Relaxed point defects in Sr4SiP4 (P-43n)

Each is one defect in a periodic cell, named by the atoms that it adds and removes. Nearby atoms may have rearranged, and its site needn't be the most stable one. Unless it was free, the lattice is the bulk crystal's, which may come from another functional.

One P vacancy (P31Si8Sr32, charge +3), loosely relaxed in r2SCAN+rVV10:
71
Lattice="12.4083 0 0 0 12.4083 0 0 0 12.4083" pbc="T T T"
Si 12.406 0.003 0
Si 3.088 6.208 0.014
Sr 8.038 1.641 1.162
Sr 4.382 10.761 1.167
P 11.097 1.309 1.313
P 8.073 4.783 1.29
P 4.349 7.571 1.344
P 1.313 11.102 1.305
P 1.896 4.91 1.438
P 10.534 7.486 1.412
Sr 11.245 4.375 1.607
Sr 5.07 4.498 1.623
Sr 1.16 8.043 1.639
Sr 7.371 7.874 1.745
Sr 1.808 1.812 1.806
Sr 10.602 10.602 1.808
P 4.909 1.438 1.894
P 7.488 11 1.89
Si 6.206 0.016 3.088
P 7.565 1.351 4.348
Sr 10.761 1.168 4.381
Sr 8.155 4.373 4.36
Sr 4.362 8.155 4.368
P 4.785 11.127 4.353
Sr 1.606 11.25 4.371
Sr 1.623 5.079 4.496
Sr 10.618 7.403 4.519
P 11.124 4.354 4.783
P 7.423 7.425 4.8
P 1.292 8.08 4.778
P 1.44 1.904 4.905
P 10.968 10.536 4.921
Sr 7.858 10.638 5.024
Sr 4.496 1.629 5.072
Si 0.017 3.094 6.203
Si 12.403 9.318 6.197
Si 6.427 6.43 6.431
Sr 7.877 1.746 7.375
P 7.426 4.805 7.433
P 4.795 7.426 7.421
Sr 4.517 10.618 7.406
P 11 1.894 7.484
P 1.413 10.535 7.483
P 1.347 4.351 7.569
P 11.112 8.063 7.608
Sr 10.632 5.034 7.854
Sr 1.74 7.377 7.874
Sr 1.638 1.161 8.036
Sr 10.787 11.273 8.027
P 4.781 1.293 8.073
P 7.607 11.111 8.057
Sr 4.372 4.361 8.152
Sr 8.162 8.157 8.166
Si 6.202 12.403 9.313
P 7.483 1.415 10.533
P 4.918 10.976 10.532
Sr 10.599 1.804 10.598
Sr 7.4 4.522 10.619
Sr 5.029 7.859 10.633
Sr 1.804 10.606 10.595
Sr 1.168 4.386 10.76
Sr 11.263 8.023 10.782
P 10.532 4.919 10.969
P 1.89 7.493 11
P 1.303 1.32 11.099
P 4.349 4.791 11.12
P 8.06 7.613 11.115
P 11.094 11.098 11.099
Sr 4.367 1.61 11.246
Sr 8.022 10.786 11.26
Si 9.317 6.201 12.401

One P vacancy (P31Si8Sr32, charge +1), loosely relaxed in r2SCAN+rVV10:
71
Lattice="12.4083 0 0 0 12.4083 0 0 0 12.4083" pbc="T T T"
Sr 8.018 1.646 1.174
Sr 4.405 10.759 1.168
P 11.115 1.314 1.323
P 8.063 4.793 1.28
P 4.329 7.613 1.277
P 1.32 11.109 1.302
P 1.849 4.915 1.397
P 10.542 7.498 1.4
Sr 1.154 8.027 1.632
Sr 11.199 4.392 1.66
Sr 1.819 1.8 1.823
Sr 5.027 4.545 1.806
Sr 7.368 7.86 1.799
Sr 10.597 10.612 1.815
P 4.921 1.419 1.867
P 7.495 10.991 1.863
Si 6.207 12.405 3.1
P 7.632 1.286 4.334
P 4.783 11.117 4.332
Sr 10.8 1.225 4.449
Sr 7.995 4.381 4.383
Sr 4.382 8.025 4.381
Sr 1.658 11.239 4.391
Sr 1.759 5.021 4.461
Sr 10.587 7.368 4.524
P 11.091 4.342 4.781
P 1.288 8.043 4.79
P 4.826 4.901 4.934
P 7.497 7.506 4.885
P 10.995 10.547 4.926
Sr 4.568 1.804 5.035
P 1.454 1.91 4.961
Sr 7.855 10.604 5.025
Si 6.188 6.218 6.195
Si 12.397 9.288 6.185
Si 0.047 3.2 6.257
Sr 7.87 1.786 7.369
Sr 4.574 10.609 7.36
P 11.037 1.899 7.541
P 7.494 4.891 7.516
P 4.882 7.505 7.525
P 1.419 10.52 7.493
P 11.148 8.015 7.606
Sr 10.523 5.007 7.826
Sr 1.84 7.46 7.852
Sr 1.637 1.111 7.974
Sr 4.509 4.374 8.033
Sr 8.017 8.021 8.012
Sr 10.747 11.229 8.021
P 4.776 1.291 8.062
P 7.617 11.119 8.066
Si 6.199 0.001 9.309
P 7.481 1.42 10.539
P 4.909 10.991 10.538
Sr 10.571 1.804 10.608
Sr 7.382 4.541 10.627
Sr 5.044 7.866 10.6
Sr 1.818 10.594 10.615
Sr 11.233 8.015 10.741
Sr 1.149 4.381 10.866
P 10.539 4.906 10.974
P 1.855 7.464 10.96
P 1.315 1.319 11.078
P 4.313 4.776 11.094
P 8.069 7.62 11.105
P 11.1 11.104 11.093
Sr 4.386 1.642 11.244
Sr 8.012 10.759 11.234
Si 12.406 0.012 12.403
Si 3.105 6.21 12.393
Si 9.308 6.214 12.395

One P vacancy (P31Si8Sr32, charge -1), loosely relaxed in r2SCAN+rVV10:
71
Lattice="12.4083 0 0 0 12.4083 0 0 0 12.4083" pbc="T T T"
Si 3.117 6.222 0.009
Sr 8.011 1.648 1.175
Sr 4.395 10.761 1.177
P 11.094 1.307 1.301
P 8.057 4.786 1.258
P 4.348 7.627 1.295
P 1.309 11.101 1.31
P 1.86 4.928 1.438
P 10.546 7.507 1.407
Sr 11.206 4.4 1.647
Sr 1.164 8.011 1.654
Sr 1.803 1.809 1.829
Sr 5.027 4.548 1.828
Sr 7.375 7.851 1.808
Sr 10.602 10.597 1.818
P 4.918 1.419 1.862
P 7.488 10.988 1.867
Si 6.197 0.002 3.111
P 7.623 1.281 4.345
P 4.776 11.113 4.344
Sr 10.765 1.194 4.407
Sr 7.996 4.375 4.383
Sr 4.378 8.011 4.395
Sr 1.647 11.236 4.404
Sr 10.606 7.351 4.526
Sr 1.735 4.989 4.584
P 11.019 4.327 4.675
P 1.3 8.038 4.786
P 1.433 1.86 4.888
P 4.849 4.917 4.92
P 7.514 7.508 4.895
P 10.986 10.53 4.919
Sr 4.528 1.808 5.048
Sr 7.854 10.597 5.031
Si 12.375 3.162 6.169
Si 6.201 6.212 6.205
Si 12.402 9.288 6.199
Sr 7.86 1.773 7.38
Sr 4.558 10.635 7.385
P 10.953 1.855 7.5
P 7.514 4.881 7.514
P 4.915 7.527 7.535
P 1.429 10.542 7.5
P 11.149 8.028 7.621
Sr 10.625 4.981 7.786
Sr 1.601 1.247 7.944
Sr 1.856 7.421 7.857
Sr 8.04 8.008 8.02
Sr 10.753 11.241 8.005
P 4.764 1.308 8.093
Sr 4.469 4.409 8.057
P 7.624 11.082 8.071
Si 6.209 12.405 9.309
P 7.489 1.408 10.553
Sr 10.589 1.813 10.567
Sr 7.4 4.54 10.611
Sr 5.05 7.872 10.609
Sr 1.817 10.625 10.599
P 4.918 10.991 10.554
Sr 11.249 8.001 10.737
Sr 1.202 4.41 10.825
P 10.559 4.925 10.951
P 1.887 7.507 10.986
P 1.296 1.327 11.082
P 4.365 4.794 11.15
P 8.071 7.625 11.118
P 11.098 11.092 11.092
Sr 4.371 1.653 11.226
Sr 8.022 10.755 11.233
Si 12.402 0.005 12.403
Si 9.315 6.206 12.391

One Sr vacancy (P32Si8Sr31, charge -2), relaxed in r2SCAN+rVV10:
71
Lattice="12.4083 0 0 0 12.4083 0 0 0 12.4083" pbc="T T T"
Si 9.339 6.16 0.025
Si 0.072 0.076 0.071
Sr 8.009 1.641 1.175
Sr 4.376 10.798 1.189
P 1.302 11.011 1.244
P 11.001 1.246 1.296
P 8.07 4.764 1.294
P 4.381 7.659 1.26
P 1.903 4.994 1.388
P 10.566 7.447 1.425
Sr 11.382 4.261 1.641
Sr 1.176 8.013 1.634
Sr 4.966 4.486 1.786
Sr 7.387 7.841 1.798
Sr 10.619 10.587 1.762
P 4.998 1.385 1.895
P 7.517 10.944 1.887
Si 6.252 12.396 3.108
Sr 1.648 11.378 4.26
Sr 10.808 1.191 4.368
P 7.663 1.265 4.377
Sr 8.024 4.374 4.38
Sr 4.389 8.025 4.373
P 4.811 11.113 4.357
Sr 1.79 4.966 4.484
Sr 10.621 7.371 4.536
P 11.112 4.359 4.806
P 1.304 8.073 4.759
P 4.891 4.894 4.888
P 7.524 7.507 4.892
P 11.013 10.557 4.883
Sr 4.494 1.795 4.962
P 1.393 1.905 4.988
Sr 7.885 10.6 5.038
Si 12.404 3.112 6.244
Si 6.203 6.206 6.203
Si 0.034 9.337 6.156
Sr 7.846 1.799 7.386
P 1.429 10.567 7.447
Sr 4.544 10.619 7.367
P 10.95 1.888 7.507
P 7.508 4.895 7.519
P 4.894 7.523 7.505
P 11.125 8.097 7.594
P 1.265 4.383 7.657
Sr 1.8 7.391 7.838
Sr 10.597 5.044 7.875
Sr 1.647 1.178 8.004
Sr 4.377 4.383 8.017
Sr 8.022 8.02 8.02
Sr 10.772 11.247 8.019
P 4.768 1.297 8.063
P 7.601 11.12 8.095
Si 6.165 0.03 9.333
P 7.45 1.43 10.561
Sr 10.587 1.761 10.611
Sr 7.368 4.542 10.615
Sr 5.042 7.881 10.596
Sr 1.763 10.614 10.585
P 4.886 11.014 10.555
Sr 1.191 4.377 10.797
Sr 11.241 8.019 10.765
P 1.887 7.512 10.942
P 1.246 1.305 11.006
P 10.555 4.884 11.006
P 4.357 4.809 11.106
P 8.096 7.599 11.119
P 11.103 11.101 11.1
Sr 8.021 10.769 11.238
Sr 4.258 1.647 11.377
Si 3.113 6.246 12.394

One interstitial P atom (P33Si8Sr32, charge +1), loosely relaxed in r2SCAN+rVV10:
73
Lattice="12.4083 0 0 0 12.4083 0 0 0 12.4083" pbc="T T T"
Si 3.094 6.216 0.009
Si 9.241 6.296 0.167
P 11.269 1.559 1.163
Sr 7.87 1.69 1.176
Sr 4.371 10.781 1.154
P 4.31 7.661 1.285
P 1.249 11.2 1.339
P 1.872 4.954 1.442
P 7.971 4.974 1.418
P 10.51 7.63 1.475
Sr 1.176 8.078 1.663
Sr 1.874 1.878 1.769
Sr 5.013 4.585 1.84
Sr 10.581 10.654 1.79
P 4.891 1.423 1.859
Sr 11.312 4.698 1.923
Sr 7.294 7.965 1.898
P 7.509 11.046 1.852
Si 6.187 0.003 3.1
Sr 10.735 1.207 4.332
P 7.605 1.296 4.328
P 4.781 11.104 4.313
Sr 7.991 4.404 4.438
Sr 4.374 8.012 4.418
Sr 1.654 11.268 4.396
Sr 1.836 5.049 4.59
Sr 10.551 7.429 4.604
P 1.403 1.905 4.841
P 1.293 8.059 4.771
P 11.091 4.4 4.87
P 4.892 4.894 4.93
P 7.493 7.532 4.948
P 11.004 10.541 4.89
Sr 4.543 1.818 5.02
Sr 7.853 10.618 5.029
Si 0.004 3.105 6.173
Si 6.191 6.205 6.25
Si 0.035 9.281 6.18
Sr 7.806 1.795 7.347
P 10.971 1.796 7.317
Sr 4.559 10.571 7.355
P 4.876 7.501 7.548
P 1.425 10.523 7.472
P 1.265 4.303 7.649
P 7.506 4.884 7.567
P 11.135 8.04 7.63
Sr 1.67 1.146 7.921
Sr 10.589 4.984 7.88
Sr 1.805 7.342 7.87
Sr 10.752 11.133 7.921
P 4.765 1.25 8.033
Sr 4.392 4.367 8.045
Sr 8.016 8.004 8.027
P 7.637 11.104 8.06
Si 6.182 12.37 9.277
Sr 10.558 1.386 10.17
P 7.461 1.354 10.513
Sr 1.845 10.556 10.54
P 4.913 10.943 10.528
Sr 5.049 7.821 10.609
Sr 7.416 4.483 10.685
Sr 1.202 4.315 10.793
Sr 11.242 8 10.792
P 1.339 1.26 10.961
P 1.838 7.467 10.997
P 8.142 7.565 11.085
P 11.121 11.014 11.102
Sr 4.409 1.625 11.203
P 4.344 4.774 11.151
P 10.574 4.784 11.243
Sr 7.984 10.729 11.227
Si 0.057 0.016 12.289
P 10.063 2.985 12.376

One interstitial P atom (P33Si8Sr32, charge -1), loosely relaxed in r2SCAN+rVV10:
73
Lattice="12.4083 0 0 0 12.4083 0 0 0 12.4083" pbc="T T T"
Sr 4.479 10.673 1.001
Sr 7.874 1.658 1.192
P 8.09 4.834 1.245
P 4.313 7.698 1.232
P 1.296 11.145 1.214
P 11.064 1.36 1.252
P 1.799 5.046 1.346
P 4.839 2.072 1.397
P 10.547 7.553 1.371
Sr 11.226 4.434 1.588
Sr 1.17 8.099 1.621
Sr 1.85 1.908 1.727
Sr 5.037 4.839 1.751
Sr 7.397 7.9 1.819
Sr 10.624 10.649 1.777
P 7.517 10.987 1.849
P 4.328 0.461 2.725
Si 6.264 12.103 3.359
P 7.646 1.22 4.338
Sr 10.823 1.187 4.344
Sr 8.029 4.351 4.335
Sr 1.935 11.324 4.292
Sr 4.41 7.93 4.397
Sr 1.83 5.054 4.476
Sr 10.67 7.393 4.504
P 5.061 10.724 4.633
P 11.138 4.367 4.73
P 1.343 8.096 4.746
P 11.111 10.597 4.835
P 1.465 1.937 4.878
P 4.935 4.938 4.868
P 7.622 7.44 4.875
Sr 4.679 1.95 5.071
Sr 8.031 10.476 5.143
Si 0.077 9.369 6.128
Si 0.029 3.145 6.155
Si 6.27 6.205 6.193
Sr 7.926 1.8 7.353
P 11.029 1.901 7.448
P 1.466 10.594 7.439
P 7.543 4.873 7.503
P 4.951 7.508 7.511
Sr 4.584 10.565 7.465
P 1.309 4.397 7.57
P 11.153 8.125 7.554
Sr 10.619 5.069 7.796
Sr 1.834 7.422 7.815
Sr 1.689 1.211 7.925
P 4.845 1.306 8.006
Sr 4.41 4.436 7.972
Sr 8.052 8.007 8.03
Sr 10.821 11.272 7.978
P 7.694 11.123 8.104
Si 6.252 0.038 9.281
P 7.509 1.458 10.509
Sr 1.804 10.663 10.548
P 4.936 11.04 10.5
Sr 10.569 1.863 10.567
Sr 7.357 4.569 10.596
Sr 5.045 7.892 10.556
Sr 1.155 4.458 10.696
Sr 11.24 8.068 10.709
P 10.538 4.979 10.926
P 1.852 7.591 10.927
P 1.255 1.373 11.004
Sr 4.312 1.758 11.017
P 4.309 4.9 11.02
P 11.083 11.147 11.039
P 8.062 7.666 11.101
Sr 8.041 10.799 11.223
Si 3.059 6.286 12.331
Si 12.39 0.059 12.354
Si 9.313 6.255 12.368

One interstitial Sr atom (P32Si8Sr33, charge +1, atomic moments summing to 0.3 μB), relaxed in r2SCAN+rVV10:
73
Lattice="12.4083 0 0 0 12.4083 0 0 0 12.4083" pbc="T T T"
Si -0.001 0 -0.001
Si 3.092 6.204 0.001
P 11.144 1.323 1.327
P 8.069 4.824 1.323
P 4.337 7.579 1.324
P 1.261 11.086 1.331
Sr 8.249 1.873 1.41
P 1.869 4.898 1.401
P 10.537 7.511 1.396
Sr 4.161 10.528 1.415
Sr 11.281 4.438 1.66
Sr 1.124 7.973 1.661
Sr 1.811 1.816 1.806
Sr 5.035 4.565 1.788
Sr 7.373 7.836 1.79
Sr 10.598 10.595 1.81
P 4.872 1.476 1.939
P 7.531 10.927 1.942
Si 6.202 12.405 3.135
Sr 10.789 1.156 4.435
P 7.626 1.28 4.356
Sr 8.021 4.431 4.422
Sr 4.393 7.981 4.425
P 4.781 11.132 4.362
Sr 1.621 11.252 4.437
Sr 1.815 5.035 4.545
Sr 10.595 7.379 4.54
P 11.118 4.343 4.78
P 1.296 8.071 4.782
P 1.415 1.877 4.91
P 4.898 4.896 4.885
P 7.513 7.517 4.889
P 10.994 10.535 4.911
Sr 4.537 1.84 5.06
Sr 7.876 10.577 5.052
Si 0.002 3.124 6.2
Si 6.203 6.205 6.205
Si 0.002 9.287 6.2
Sr 7.874 1.832 7.35
Sr 4.535 10.573 7.35
P 10.993 1.877 7.491
P 7.509 4.891 7.518
P 4.894 7.515 7.518
P 1.416 10.535 7.495
P 1.29 4.344 7.622
P 11.116 8.069 7.62
Sr 10.59 5.037 7.86
Sr 1.813 7.38 7.863
Sr 1.62 1.158 7.971
P 4.781 1.278 8.049
Sr 4.387 4.43 7.981
Sr 8.019 7.979 7.98
P 7.628 11.128 8.047
Sr 10.792 11.256 7.972
Si 6.204 12.406 9.269
P 7.534 1.476 10.467
P 4.879 10.925 10.46
Sr 10.594 1.815 10.6
Sr 7.373 4.565 10.616
Sr 5.034 7.834 10.613
Sr 1.816 10.593 10.602
Sr 1.131 4.438 10.743
Sr 11.28 7.969 10.739
Sr 4.157 1.872 11
P 10.542 4.896 11.005
P 1.867 7.511 11.006
Sr 8.253 10.53 10.994
P 1.258 1.329 11.079
P 4.34 4.824 11.08
P 8.066 7.577 11.078
P 11.151 11.083 11.075
Si 9.316 6.202 12.406
Sr 6.2 12.404 12.406

P in place of one Sr atom (P33Si8Sr31, charge +3), loosely relaxed in r2SCAN+rVV10:
72
Lattice="12.4083 0 0 0 12.4083 0 0 0 12.4083" pbc="T T T"
Si 12.317 0.116 0.065
Si 9.443 6.19 0.082
P 1.638 4.844 0.994
Sr 4.4 10.725 1.147
Sr 7.966 1.613 1.169
P 8.143 4.76 1.243
P 1.334 11.223 1.229
P 4.239 7.464 1.302
P 11.004 1.31 1.382
P 10.598 7.52 1.45
Sr 1.207 8.064 1.61
Sr 5.083 4.527 1.726
P 4.891 1.407 1.846
Sr 11.153 4.314 1.793
Sr 7.376 7.834 1.814
Sr 10.569 10.61 1.839
P 7.472 10.955 1.832
Sr 1.824 1.796 1.881
Si 6.182 12.384 3.086
P 7.602 1.256 4.318
P 4.765 11.112 4.312
Sr 10.726 1.141 4.432
Sr 7.997 4.358 4.394
Sr 4.41 8.026 4.391
Sr 1.67 11.25 4.408
Sr 1.789 5.046 4.516
Sr 10.609 7.364 4.57
P 11.061 4.327 4.807
P 4.888 4.895 4.849
P 1.318 8.082 4.764
P 1.408 1.872 4.888
P 7.515 7.495 4.867
P 10.99 10.503 4.926
Sr 4.554 1.809 5.036
Sr 7.83 10.589 5.027
Si 12.405 3.107 6.15
Si 6.198 6.194 6.187
Si 0.045 9.298 6.206
Sr 7.833 1.786 7.355
Sr 4.553 10.598 7.359
P 11.008 1.879 7.494
P 1.315 4.324 7.486
P 7.515 4.872 7.495
P 4.897 7.495 7.505
P 1.43 10.567 7.482
P 11.161 8.059 7.626
Sr 10.67 5.01 7.891
Sr 1.828 7.33 7.886
Sr 8.063 7.994 7.946
Sr 1.642 1.256 8.034
Sr 4.353 4.389 8.048
Sr 10.754 11.239 7.979
P 4.767 1.285 8.084
P 7.614 11.097 8.095
Si 6.192 0.003 9.31
P 7.474 1.421 10.547
Sr 10.517 1.817 10.554
Sr 7.405 4.523 10.586
Sr 5.137 7.874 10.569
Sr 1.846 10.632 10.556
P 4.9 11.025 10.551
Sr 11.353 8.045 10.752
P 8.314 7.461 11.021
P 1.995 7.679 10.973
P 4.485 4.823 11.09
P 10.972 4.864 11.081
P 11.184 11.202 11.053
Sr 4.374 1.73 11.223
P 1.121 1.848 11.241
Sr 8.056 10.767 11.204
P 0.698 4.056 11.492
Si 3.084 6.152 12.176

P in place of one Sr atom (P33Si8Sr31, charge -3), loosely relaxed in r2SCAN+rVV10:
72
Lattice="12.4083 0 0 0 12.4083 0 0 0 12.4083" pbc="T T T"
Si 9.238 6.239 0.031
Si 12.374 12.304 0.032
Sr 7.966 1.742 1.172
P 11.051 1.26 1.304
P 7.966 4.853 1.304
Sr 4.414 10.831 1.256
P 1.801 4.819 1.357
P 10.576 7.46 1.442
P 1.278 11.026 1.387
Sr 11.229 4.374 1.52
Sr 1.436 7.91 1.602
P 4.485 7.894 1.569
Sr 4.859 4.88 1.74
Sr 1.771 1.767 1.771
P 4.914 1.503 1.898
Sr 7.386 7.962 1.904
Sr 10.638 10.516 1.855
P 7.551 11.101 1.937
Si 6.208 0.084 3.15
Sr 10.713 1.136 4.349
P 7.61 1.363 4.392
Sr 7.968 4.435 4.358
Sr 1.647 11.211 4.442
P 4.803 11.23 4.437
Sr 1.779 5.025 4.492
Sr 4.424 8.129 4.485
Sr 10.641 7.357 4.56
P 11.049 4.299 4.66
P 1.383 1.814 4.847
P 4.901 4.972 4.892
P 1.308 8.041 4.85
Sr 4.511 1.878 5.036
P 7.569 7.586 4.982
P 10.998 10.519 4.975
Sr 7.859 10.656 5.093
Si 12.357 3.073 6.069
Si 6.23 6.271 6.236
Si 0.035 9.268 6.276
Sr 7.878 1.83 7.405
P 1.239 4.312 7.431
P 10.98 1.85 7.45
P 7.568 4.922 7.5
P 1.427 10.557 7.537
Sr 4.547 10.612 7.463
P 4.929 7.531 7.616
P 11.13 8.043 7.664
Sr 4.478 4.404 7.93
Sr 10.686 5.002 7.884
Sr 1.816 7.202 8
P 4.821 1.292 8.067
Sr 1.662 1.367 8.135
Sr 8.003 8.033 8.125
P 7.639 11.138 8.117
Sr 10.78 11.246 8.06
Si 6.218 0.035 9.35
P 2.51 4.221 9.943
P 7.523 1.45 10.56
Sr 10.759 1.927 10.623
Sr 7.408 4.57 10.581
Sr 1.806 10.574 10.63
P 4.92 11.037 10.591
Sr 11.228 7.953 10.798
Sr 4.892 7.833 10.934
P 10.439 4.962 10.99
P 1.816 7.588 11.033
P 4.461 4.804 11.119
P 11.051 11.02 11.131
P 1.269 1.169 11.163
Sr 4.277 1.758 11.192
P 8.003 7.689 11.197
Sr 7.997 10.792 11.294
Si 2.334 5.527 11.716

P in place of one Sr atom (P33Si8Sr31, charge +2, atomic moments summing to 0.5 μB), relaxed in r2SCAN+rVV10:
72
Lattice="12.4083 0 0 0 12.4083 0 0 0 12.4083" pbc="T T T"
Si 12.328 0.115 0.06
Si 9.44 6.186 0.08
P 1.652 4.839 1.007
Sr 7.966 1.617 1.17
Sr 4.398 10.721 1.152
P 1.333 11.214 1.234
P 8.137 4.763 1.255
P 4.243 7.472 1.311
P 11.006 1.309 1.378
P 10.595 7.514 1.451
Sr 1.204 8.06 1.604
Sr 5.078 4.535 1.733
P 4.892 1.407 1.845
Sr 11.164 4.321 1.777
Sr 7.376 7.831 1.811
Sr 10.578 10.603 1.832
P 7.474 10.956 1.834
Sr 1.824 1.794 1.876
Si 6.181 12.384 3.087
P 7.599 1.258 4.322
P 4.769 11.107 4.317
Sr 10.719 1.143 4.435
Sr 8.005 4.359 4.403
Sr 4.403 8.015 4.394
Sr 1.666 11.238 4.401
Sr 1.789 5.049 4.511
Sr 10.61 7.369 4.569
P 11.079 4.337 4.79
P 1.315 8.081 4.766
P 1.404 1.863 4.887
P 4.885 4.885 4.863
P 7.515 7.491 4.868
P 10.993 10.517 4.914
Sr 4.554 1.807 5.04
Sr 7.835 10.586 5.025
Si 12.4 3.108 6.148
Si 6.201 6.186 6.194
Si 0.032 9.299 6.202
Sr 7.833 1.791 7.359
Sr 4.546 10.596 7.361
P 10.998 1.878 7.491
P 1.313 4.322 7.485
P 7.527 4.872 7.501
P 4.903 7.497 7.508
P 1.424 10.568 7.482
P 11.153 8.062 7.624
Sr 10.676 5.019 7.886
Sr 1.823 7.332 7.882
Sr 1.632 1.257 8.033
Sr 8.059 7.991 7.952
Sr 10.755 11.244 7.976
P 4.763 1.282 8.082
Sr 4.359 4.39 8.051
P 7.611 11.099 8.092
Si 6.19 0.004 9.311
P 7.48 1.423 10.547
Sr 10.532 1.828 10.553
Sr 7.403 4.534 10.594
Sr 5.127 7.871 10.57
Sr 1.833 10.615 10.565
P 4.896 11.026 10.553
Sr 11.352 8.044 10.744
P 8.303 7.471 11.028
P 1.984 7.667 10.96
P 4.489 4.832 11.093
P 10.974 4.88 11.068
P 11.176 11.204 11.051
Sr 4.378 1.741 11.224
P 1.125 1.824 11.242
Sr 8.053 10.769 11.206
P 0.733 4.057 11.472
Si 3.083 6.162 12.184

P in place of one Sr atom (P33Si8Sr31, charge -2, atomic moments summing to 0.5 μB), loosely relaxed in r2SCAN+rVV10:
72
Lattice="12.4083 0 0 0 12.4083 0 0 0 12.4083" pbc="T T T"
Si 9.226 6.238 0.023
Si 12.388 12.336 0.034
Sr 7.997 1.737 1.177
P 11.084 1.287 1.307
P 7.955 4.852 1.298
Sr 4.441 10.812 1.262
P 1.79 4.846 1.407
P 10.564 7.48 1.424
P 1.308 11.049 1.351
Sr 11.217 4.397 1.538
P 4.471 7.868 1.539
Sr 1.423 7.928 1.577
Sr 1.798 1.787 1.782
Sr 4.858 4.862 1.759
P 4.933 1.506 1.905
Sr 7.385 7.962 1.898
Sr 10.643 10.54 1.852
P 7.559 11.1 1.925
Si 6.23 0.085 3.148
Sr 10.737 1.174 4.365
P 7.631 1.366 4.389
Sr 7.969 4.445 4.368
Sr 1.663 11.24 4.425
P 4.814 11.23 4.424
Sr 1.784 5.062 4.488
Sr 10.622 7.381 4.549
Sr 4.419 8.125 4.468
P 11.072 4.335 4.703
P 1.286 8.088 4.811
P 1.408 1.856 4.87
P 4.881 4.961 4.904
Sr 4.542 1.879 5.041
P 7.535 7.576 4.988
P 10.994 10.565 4.951
Sr 7.869 10.653 5.075
Si 12.389 3.115 6.11
Si 0.005 9.321 6.236
Si 6.197 6.251 6.251
Sr 7.885 1.837 7.4
Sr 4.552 10.607 7.444
P 11.002 1.886 7.464
P 1.256 4.386 7.453
P 7.527 4.907 7.514
P 1.421 10.582 7.521
P 4.892 7.509 7.632
P 11.105 8.088 7.636
Sr 10.663 5.04 7.89
Sr 1.783 7.333 7.883
Sr 4.385 4.39 7.962
Sr 1.674 1.33 8.09
P 4.827 1.29 8.082
Sr 7.977 8.029 8.114
P 7.645 11.13 8.097
Sr 10.777 11.273 8.055
Si 6.241 0.009 9.331
P 2.47 3.867 10.261
P 7.544 1.425 10.557
Sr 10.775 1.936 10.614
Sr 7.413 4.55 10.569
Sr 1.815 10.57 10.623
P 4.94 10.995 10.578
Sr 11.198 7.959 10.774
Sr 4.875 7.818 10.918
P 10.434 4.958 10.996
P 1.789 7.498 10.953
P 1.327 1.205 11.145
P 4.382 4.727 11.097
P 11.085 11.052 11.118
P 7.974 7.667 11.183
Sr 4.392 1.608 11.256
Sr 8.011 10.775 11.292
Si 2.293 5.502 11.764

Sr in place of one P atom (P31Si8Sr33, charge +1), loosely relaxed in r2SCAN+rVV10:
72
Lattice="12.4083 0 0 0 12.4083 0 0 0 12.4083" pbc="T T T"
Si 9.347 6.28 0.034
Si 3.144 6.249 0.056
Sr 7.974 1.656 1.156
Sr 4.359 10.757 1.179
P 11.057 1.3 1.292
P 8.093 4.828 1.319
P 1.273 11.121 1.309
P 1.847 4.905 1.364
P 10.572 7.525 1.438
P 4.326 7.634 1.388
Sr 11.177 4.35 1.569
Sr 1.159 8.067 1.645
P 4.906 1.402 1.848
Sr 1.799 1.783 1.806
Sr 7.349 7.879 1.821
Sr 10.568 10.594 1.789
P 7.476 10.99 1.834
Sr 5.021 4.547 1.91
Si 6.189 12.373 3.075
Sr 10.686 1.127 4.344
P 7.593 1.262 4.317
Sr 1.502 5.098 4.254
P 4.771 11.075 4.333
Sr 7.969 4.36 4.378
Sr 1.631 11.196 4.387
Sr 10.516 7.336 4.541
Sr 4.342 7.98 4.45
P 10.97 4.252 4.616
P 1.263 8.02 4.802
P 1.462 1.863 4.931
P 7.436 7.5 4.881
P 10.97 10.504 4.91
Sr 4.565 1.706 4.969
Sr 7.818 10.574 5.018
P 4.78 4.833 5.081
Si 12.283 3.087 6.06
Si 6.204 6.188 6.236
Si 12.367 9.252 6.195
Sr 2.597 3.784 6.976
Sr 7.876 1.782 7.334
P 10.95 1.823 7.444
Sr 4.536 10.593 7.385
P 7.727 4.94 7.465
P 1.398 10.468 7.496
P 4.918 7.437 7.619
P 11.107 8.031 7.614
Sr 10.76 5.002 7.82
Sr 1.854 7.452 7.95
Sr 1.414 0.935 8.047
P 4.637 1.353 8.044
Sr 8.029 8.003 8.047
Sr 10.662 11.187 7.987
P 7.546 11.138 8.054
Sr 5.09 4.424 8.494
Si 6.128 0.059 9.279
P 7.405 1.521 10.471
P 4.869 11.049 10.536
Sr 10.578 1.84 10.556
Sr 1.797 10.612 10.644
Sr 5.066 7.913 10.679
Sr 11.266 8.032 10.742
Sr 1.256 4.456 10.803
Sr 7.539 4.594 10.763
P 10.586 4.973 10.984
P 1.255 1.345 11.089
P 1.919 7.556 11.054
P 11.065 11.123 11.058
Sr 4.309 1.688 11.242
P 8.094 7.68 11.152
Sr 7.976 10.808 11.205
P 4.487 4.84 11.314
Si 12.363 0.016 12.39
